Relaxed structures from a DFT study of Al at the Σ5 (310)[001] symmetric tilt grain boundary in fcc Cu

They can include metastable forms and reference structures, such as a clean host or a free molecule. Learned potentials proposed many of the starting structures, and made any amorphous part.

A bicrystal and its third vector (AlCu159), relaxed in r2SCAN:
160
Lattice="7.1513 5.6536 0 -7.1513 5.6536 0 0 0 23.1668" pbc="T T T"
Cu 0.899 0.909 0
Cu -4.466 4.725 0
Cu -0.891 4.725 0
Cu 2.684 4.727 0
Cu -2.679 6.562 0
Cu 0.895 6.562 0
Cu 4.473 6.561 0
Cu -0.889 10.381 0
Cu -2.679 3.142 1.143
Cu 0.898 3.142 1.143
Cu -2.679 8.797 1.144
Cu 0.896 8.796 1.143
Cu -0.89 1.415 1.552
Cu -4.466 7.07 1.554
Cu -0.891 7.069 1.554
Cu 2.684 7.069 1.552
Cu -6.255 5.367 2.089
Cu -2.679 5.367 2.09
Cu 0.897 5.366 2.089
Cu 4.471 5.367 2.09
Cu -4.467 3.706 2.691
Cu -0.89 3.706 2.691
Cu 2.685 3.707 2.692
Cu -0.891 9.36 2.691
Cu 0.896 1.964 3.275
Cu -2.68 7.618 3.276
Cu 0.896 7.617 3.275
Cu 4.472 7.618 3.274
Cu -4.467 5.941 3.81
Cu -0.891 5.941 3.809
Cu 2.684 5.941 3.807
Cu 6.26 5.941 3.808
Cu -2.679 4.247 4.369
Cu 0.896 4.247 4.368
Cu 4.472 4.247 4.368
Cu 0.897 9.901 4.368
Cu -0.892 2.547 4.947
Cu 2.684 2.548 4.948
Cu -0.89 8.202 4.947
Cu 2.685 8.201 4.947
Cu 0.895 0.846 5.511
Cu -2.679 6.499 5.512
Cu 0.897 6.499 5.511
Cu 4.471 6.498 5.509
Cu -4.465 4.809 6.063
Cu -0.892 4.809 6.063
Cu 2.685 4.812 6.06
Cu -0.891 10.465 6.061
Cu -2.68 3.107 6.628
Cu 0.894 3.11 6.626
Cu -2.68 8.763 6.624
Cu 0.898 8.763 6.626
Cu -0.894 1.409 7.203
Cu -4.466 7.063 7.203
Cu -0.892 7.063 7.203
Cu 2.686 7.063 7.204
Cu -6.254 5.369 7.762
Cu -2.679 5.366 7.765
Cu 0.895 5.37 7.761
Cu 4.472 5.368 7.764
Cu -4.464 3.692 8.304
Cu -0.894 3.692 8.304
Cu 2.686 3.694 8.294
Cu -0.892 9.347 8.295
Cu 0.895 1.95 8.875
Cu -2.68 7.608 8.883
Cu 0.896 7.604 8.876
Cu 4.472 7.603 8.888
Cu -4.472 5.945 9.486
Cu -0.886 5.945 9.486
Cu 2.681 5.942 9.481
Cu 6.263 5.942 9.482
Cu -2.679 4.235 10.036
Cu 0.898 4.241 10.011
Cu 4.472 4.254 10.028
Cu 0.894 9.894 10.012
Cu -0.884 2.507 10.436
Cu 2.675 2.527 10.433
Cu -0.883 8.18 10.434
Cu 2.677 8.16 10.436
Cu 0.896 0.941 11.583
Cu -4.486 4.733 11.581
Cu -0.871 4.733 11.581
Cu 2.673 4.76 11.581
Al -2.678 6.589 11.582
Cu 0.896 6.594 11.58
Cu 4.472 6.588 11.58
Cu -0.879 10.414 11.582
Cu -0.883 2.506 12.73
Cu 2.679 2.526 12.733
Cu -0.882 8.181 12.734
Cu 2.678 8.16 12.73
Cu -2.678 4.234 13.126
Cu 4.473 4.255 13.136
Cu 0.899 4.24 13.151
Cu 0.896 9.895 13.152
Cu -4.471 5.944 13.678
Cu -0.886 5.944 13.678
Cu 2.681 5.94 13.683
Cu 6.264 5.94 13.684
Cu 0.898 1.95 14.288
Cu -2.678 7.61 14.282
Cu 0.898 7.604 14.289
Cu 4.473 7.603 14.277
Cu -4.463 3.692 14.861
Cu -0.893 3.692 14.861
Cu 2.686 3.693 14.871
Cu -0.892 9.348 14.872
Cu -6.252 5.369 15.403
Cu -2.679 5.367 15.398
Cu 0.896 5.369 15.402
Cu 4.473 5.369 15.4
Cu -0.892 1.409 15.962
Cu -4.465 7.062 15.961
Cu -0.892 7.062 15.961
Cu 2.688 7.062 15.962
Cu -2.678 3.109 16.537
Cu 0.896 3.11 16.539
Cu -2.678 8.763 16.541
Cu 0.9 8.764 16.539
Cu -4.466 4.81 17.103
Cu -0.892 4.81 17.103
Cu 2.684 4.811 17.106
Cu -0.891 10.465 17.107
Cu 0.897 0.846 17.654
Cu -2.678 6.499 17.653
Cu 0.898 6.499 17.653
Cu 4.474 6.498 17.656
Cu -0.892 2.547 18.218
Cu 2.684 2.547 18.218
Cu -0.89 8.201 18.218
Cu 2.685 8.201 18.219
Cu -2.678 4.248 18.797
Cu 0.897 4.248 18.797
Cu 4.473 4.247 18.798
Cu 0.897 9.902 18.797
Cu -4.467 5.941 19.357
Cu -0.891 5.941 19.356
Cu 2.685 5.942 19.358
Cu 6.261 5.942 19.359
Cu 0.897 1.964 19.89
Cu -2.678 7.618 19.889
Cu 0.898 7.618 19.89
Cu 4.473 7.618 19.892
Cu -4.467 3.706 20.476
Cu -0.891 3.706 20.476
Cu 2.684 3.707 20.475
Cu -0.891 9.36 20.475
Cu -6.254 5.367 21.076
Cu -2.679 5.367 21.076
Cu 0.898 5.368 21.076
Cu 4.474 5.368 21.075
Cu -0.89 1.415 21.614
Cu -4.466 7.07 21.612
Cu -0.891 7.069 21.612
Cu 2.684 7.069 21.615
Cu -2.679 3.142 22.023
Cu 0.898 3.142 22.023
Cu -2.679 8.797 22.022
Cu 0.896 8.796 22.023

A bicrystal and its third vector (AlCu79), relaxed in r2SCAN:
80
Lattice="3.5757 5.6536 0.0001 -3.5757 5.6536 0.0001 0 0.0003 23.1866" pbc="T T T"
Cu -0.891 4.723 0.001
Cu 2.683 4.723 0
Cu -2.68 6.56 0.001
Cu 0.896 6.562 0.001
Cu 0.896 3.141 1.144
Cu 0.896 8.795 1.144
Cu -0.893 1.415 1.553
Cu -0.891 7.069 1.553
Cu -2.68 5.366 2.089
Cu 0.896 5.366 2.089
Cu -0.892 3.706 2.691
Cu -0.893 9.359 2.692
Cu 0.896 1.962 3.276
Cu 0.896 7.617 3.277
Cu -0.892 5.941 3.808
Cu 2.683 5.941 3.808
Cu -2.68 4.248 4.369
Cu 0.896 4.247 4.369
Cu -0.891 2.548 4.949
Cu -0.894 8.201 4.949
Cu -2.68 6.498 5.513
Cu 0.896 6.498 5.511
Cu -0.891 4.811 6.061
Cu 2.683 4.811 6.062
Cu 0.896 3.111 6.632
Cu 0.896 8.764 6.622
Cu -0.89 1.409 7.204
Cu -0.894 7.062 7.204
Cu -2.68 5.365 7.767
Cu 0.896 5.37 7.763
Cu -0.897 3.693 8.302
Cu -0.887 9.347 8.302
Cu 0.896 1.944 8.889
Cu 0.896 7.614 8.872
Cu -0.877 5.942 9.489
Cu 2.668 5.943 9.489
Cu 0.896 4.233 10.01
Cu -2.68 4.255 10.047
Cu -0.906 2.519 10.441
Cu -0.879 8.172 10.441
Cu -0.864 4.744 11.594
Cu 2.656 4.744 11.594
Al -2.68 6.596 11.594
Cu 0.897 6.597 11.594
Cu -0.905 2.519 12.748
Cu -0.878 8.172 12.748
Cu -2.68 4.254 13.141
Cu 0.896 4.233 13.179
Cu -0.877 5.942 13.7
Cu 2.669 5.942 13.7
Cu 0.896 1.944 14.299
Cu 0.896 7.614 14.316
Cu -0.896 3.693 14.887
Cu -0.887 9.347 14.887
Cu -2.68 5.364 15.421
Cu 0.896 5.37 15.426
Cu -0.89 1.408 15.985
Cu -0.893 7.062 15.985
Cu 0.896 3.11 16.556
Cu 0.896 8.764 16.566
Cu -0.891 4.811 17.127
Cu 2.683 4.81 17.127
Cu -2.68 6.498 17.675
Cu 0.896 6.498 17.678
Cu -0.89 2.547 18.24
Cu -0.893 8.201 18.24
Cu -2.68 4.248 18.819
Cu 0.896 4.247 18.82
Cu -0.891 5.941 19.38
Cu 2.683 5.941 19.38
Cu 0.896 1.962 19.912
Cu 0.896 7.617 19.912
Cu -0.891 3.706 20.497
Cu -0.892 9.36 20.497
Cu -2.68 5.366 21.099
Cu 0.896 5.366 21.1
Cu -0.892 1.415 21.635
Cu -0.891 7.069 21.635
Cu 0.896 3.141 22.044
Cu 0.896 8.795 22.044

A bicrystal and its third vector (AlCu39), relaxed in r2SCAN:
40
Lattice="3.5757 0 0 0 5.6536 0.0001 0.0001 0.0005 23.2945" pbc="T T T"
Cu 0.895 0.898 0
Cu 2.683 4.712 -0.001
Cu 0.895 3.133 1.145
Cu 2.683 1.408 1.559
Cu 0.895 5.361 2.095
Cu 2.683 3.701 2.699
Cu 0.895 1.961 3.287
Cu 2.683 0.285 3.821
Cu 0.895 4.247 4.381
Cu 2.683 2.55 4.967
Cu 0.895 0.847 5.529
Cu 2.683 4.814 6.079
Cu 0.895 3.115 6.649
Cu 2.683 1.414 7.227
Cu 0.895 5.372 7.785
Cu 2.683 3.701 8.33
Cu 0.895 1.961 8.908
Cu 2.683 0.295 9.519
Cu 0.895 4.259 10.064
Cu 2.682 2.533 10.481
Al 0.895 0.963 11.646
Cu 2.683 4.747 11.647
Cu 2.683 2.532 12.812
Cu 0.895 4.259 13.23
Cu 2.683 0.295 13.774
Cu 0.895 1.961 14.386
Cu 2.684 3.701 14.963
Cu 0.896 5.373 15.509
Cu 2.683 1.414 16.066
Cu 0.896 3.116 16.645
Cu 2.683 4.814 17.215
Cu 0.896 0.848 17.765
Cu 2.684 2.55 18.327
Cu 0.896 4.248 18.913
Cu 2.683 0.286 19.472
Cu 0.896 1.962 20.006
Cu 2.683 3.702 20.595
Cu 0.896 5.362 21.199
Cu 2.683 1.41 21.734
Cu 0.896 3.135 22.149
